Relaxed structures: Fm-3m Pt(111) on P4/nmm LaOF(101)

9 cells of Pt(111) on 2 of LaOF(101), with [1-10] along [010]; the film is strained by −2.1% and −2.8% in the plane and +3.5% along its normal. The learned potential PET-MAD placed the film on the substrate, for up to three pairs of terminations. DFT then relaxed up to 6 Å on each side of the interface, with the rest of the substrate held and the rest of the film rigid, and the same atoms of each slab alone.

The interface (F24La24O24Pt54), relaxed in r2SCAN+rVV10:
126
Lattice="-8.1174 0 0 -4.0587 -7.0767 0 0 0 46.08" pbc="T T F"
O -10.146 -5.754 6.875
O -6.087 -5.754 6.875
F -8.113 -2.167 6.891
F -4.054 -2.167 6.891
La -8.114 -6.723 7.557
La -4.055 -6.723 7.557
La -10.148 -3.556 7.764
La -6.089 -3.556 7.764
O -8.116 -4.578 8.515
O -4.058 -4.578 8.515
F -6.087 -1.022 8.546
F -2.028 -1.022 8.546
F -8.115 -6.931 10.118
F -4.056 -6.931 10.118
O -6.088 -3.411 10.133
O -2.029 -3.411 10.133
La -8.117 -4.425 10.868
La -4.059 -4.425 10.868
La -6.092 -1.215 11.087
La -2.033 -1.215 11.087
F -10.147 -5.773 11.815
F -6.088 -5.773 11.815
O -8.117 -2.234 11.815
O -4.059 -2.234 11.815
F -8.117 -4.609 13.477
F -4.059 -4.609 13.477
O -6.088 -1.071 13.477
O -2.029 -1.071 13.477
La -8.117 -2.098 14.197
La -4.059 -2.098 14.197
La -10.147 -5.956 14.42
La -6.088 -5.956 14.42
O -8.117 -6.983 15.139
O -4.059 -6.983 15.139
F -6.088 -3.445 15.139
F -2.029 -3.445 15.139
O -10.147 -5.819 16.802
O -6.088 -5.819 16.802
F -8.117 -2.281 16.802
F -4.059 -2.281 16.802
La -8.117 -6.847 17.521
La -4.059 -6.847 17.521
La -10.147 -3.628 17.745
La -6.088 -3.628 17.745
O -8.117 -4.656 18.464
O -4.059 -4.656 18.464
F -6.088 -1.117 18.464
F -2.029 -1.117 18.464
F -8.117 -7.03 20.127
F -4.059 -7.03 20.127
O -6.088 -3.492 20.127
O -2.029 -3.492 20.127
La -8.12 -4.529 20.846
La -4.055 -4.53 20.846
La -6.087 -1.291 21.086
La -2.029 -1.301 21.068
F -10.145 -5.87 21.771
F -6.087 -5.863 21.755
O -8.108 -2.331 21.831
O -4.065 -2.331 21.832
F -8.145 -4.879 23.377
F -4.024 -4.882 23.377
O -2.025 -1.066 23.417
O -6.086 -1.028 23.474
La -8.124 -2.207 24.18
La -4.046 -2.205 24.181
La -6.085 -6.002 24.311
La -10.144 -6.024 24.434
F -6.084 -3.572 24.438
F -10.144 -3.578 24.512
O -8.04 -7.058 25.193
O -4.128 -7.057 25.201
Pt -3.4 -0.097 27.176
Pt -0.647 -0.102 27.181
Pt -2.026 -2.472 27.342
Pt -8.791 -4.79 27.379
Pt -6.077 -4.781 27.381
Pt -3.371 -4.793 27.388
Pt -7.428 -2.461 27.381
Pt -4.734 -2.459 27.393
Pt -6.082 -0.104 27.478
Pt -2.033 -0.342 29.502
Pt -10.158 -5.088 29.788
Pt -7.449 -5.072 29.778
Pt -4.75 -5.068 29.791
Pt -8.805 -2.718 29.774
Pt -6.098 -2.711 29.817
Pt -3.384 -2.717 29.784
Pt -7.48 -0.362 29.779
Pt -4.708 -0.354 29.783
Pt -8.811 -5.188 32.148
Pt -6.112 -5.184 32.147
Pt -2.05 -2.826 32.138
Pt -6.106 -0.463 32.145
Pt -3.384 -0.465 32.097
Pt -0.715 -0.461 32.096
Pt -3.402 -5.186 32.152
Pt -7.468 -2.816 32.163
Pt -4.754 -2.818 32.161
Pt -10.209 -5.433 34.513
Pt -7.503 -5.433 34.513
Pt -4.798 -5.433 34.513
Pt -8.856 -3.074 34.513
Pt -6.15 -3.074 34.513
Pt -3.445 -3.074 34.513
Pt -7.503 -0.715 34.513
Pt -4.797 -0.715 34.513
Pt -2.092 -0.715 34.513
Pt -11.56 -6.215 36.847
Pt -8.855 -6.215 36.847
Pt -6.149 -6.215 36.847
Pt -10.208 -3.856 36.847
Pt -7.502 -3.856 36.847
Pt -4.796 -3.856 36.847
Pt -8.855 -1.497 36.847
Pt -6.149 -1.497 36.847
Pt -3.443 -1.497 36.847
Pt -10.208 -7.002 39.223
Pt -7.502 -7.002 39.223
Pt -4.796 -7.002 39.223
Pt -8.855 -4.643 39.223
Pt -6.149 -4.643 39.223
Pt -3.443 -4.643 39.223
Pt -7.502 -2.284 39.223
Pt -4.796 -2.284 39.223
Pt -2.09 -2.284 39.223

The strained slab of Fm-3m Pt(111) alone (Pt54), relaxed in r2SCAN+rVV10:
54
Lattice="-8.1174 0 0 -4.0587 -7.0767 0 0 0 25.6" pbc="T T F"
Pt -10.113 -7.029 6.901
Pt -7.407 -7.029 6.901
Pt -4.701 -7.029 6.901
Pt -8.76 -4.67 6.901
Pt -6.054 -4.67 6.901
Pt -3.348 -4.67 6.901
Pt -7.407 -2.311 6.901
Pt -4.701 -2.311 6.901
Pt -1.995 -2.311 6.901
Pt -10.133 -5.054 9.28
Pt -7.427 -5.054 9.279
Pt -4.721 -5.054 9.28
Pt -8.78 -2.695 9.279
Pt -6.074 -2.695 9.28
Pt -3.369 -2.695 9.279
Pt -7.427 -0.336 9.28
Pt -4.721 -0.336 9.28
Pt -2.016 -0.336 9.279
Pt -8.786 -5.174 11.636
Pt -6.08 -5.174 11.636
Pt -3.374 -5.174 11.636
Pt -7.433 -2.815 11.636
Pt -4.727 -2.815 11.636
Pt -2.021 -2.815 11.636
Pt -6.08 -0.456 11.636
Pt -3.374 -0.456 11.636
Pt -0.668 -0.456 11.636
Pt -10.153 -5.375 14.011
Pt -7.447 -5.375 14.011
Pt -4.741 -5.375 14.011
Pt -8.8 -3.016 14.011
Pt -6.094 -3.016 14.011
Pt -3.388 -3.016 14.011
Pt -7.447 -0.657 14.011
Pt -4.741 -0.657 14.011
Pt -2.035 -0.657 14.011
Pt -11.504 -6.157 16.344
Pt -8.798 -6.157 16.344
Pt -6.093 -6.157 16.344
Pt -10.151 -3.798 16.344
Pt -7.445 -3.798 16.344
Pt -4.74 -3.798 16.344
Pt -8.798 -1.439 16.344
Pt -6.093 -1.439 16.344
Pt -3.387 -1.439 16.344
Pt -10.151 -6.943 18.721
Pt -7.445 -6.943 18.721
Pt -4.74 -6.943 18.721
Pt -8.798 -4.585 18.721
Pt -6.093 -4.585 18.721
Pt -3.387 -4.585 18.721
Pt -7.445 -2.226 18.721
Pt -4.74 -2.226 18.721
Pt -2.034 -2.226 18.721
